Relaxed surfaces of TeZr3O8 (Pca21)

Miller indices refer to the conventional cell with roughly a = 5.2 Å, b = 21.4 Å, c = 5.4 Å. A slab's termination, or an adsorbate's site, needn't be the most stable one. Unless it was free, the lattice is the bulk crystal's, which may come from another functional.

A (010) slab (32 O, 4 Te and 12 Zr atoms), relaxed in r2SCAN:
48
Lattice="5.2081 0 0 0 5.3788 0 0 0 34.161" pbc="T T F"
O 1.63 1.485 7.545
O 0.974 4.174 7.545
Te 0.048 0.496 8.032
Te 2.556 3.186 8.032
O 4.431 2.105 9.107
O 3.382 4.794 9.107
O 0.744 0.262 9.847
O 1.86 2.952 9.847
Zr 0.168 2.162 10.857
Zr 2.436 4.851 10.857
O 3.867 0.781 11.758
O 3.945 3.47 11.758
O 1.332 0.936 12.221
O 1.272 3.626 12.221
Zr 2.806 2.227 13.131
Zr 5.006 4.916 13.131
O 4.298 1.289 14.207
O 3.514 3.978 14.207
O 1.678 2.27 14.854
O 0.926 4.959 14.854
Zr 0.211 1.283 15.939
Zr 2.393 3.972 15.939
O 3.916 2.649 16.821
O 3.896 5.338 16.821
O 1.312 2.649 17.34
O 1.292 5.338 17.34
Zr 2.815 1.283 18.222
Zr 4.997 3.972 18.222
O 4.282 2.27 19.307
O 3.53 4.959 19.307
O 1.694 1.289 19.954
O 0.91 3.978 19.954
Zr 0.202 2.227 21.03
Zr 2.402 4.916 21.03
O 3.936 0.936 21.94
O 3.876 3.626 21.94
O 1.263 0.781 22.403
O 1.341 3.47 22.403
Zr 2.772 2.162 23.304
Zr 5.04 4.851 23.304
O 3.348 0.262 24.314
O 4.465 2.952 24.314
O 1.827 2.105 25.054
O 0.777 4.794 25.054
Te 2.652 0.496 26.129
Te 5.16 3.186 26.129
O 4.234 1.485 26.616
O 3.578 4.174 26.616
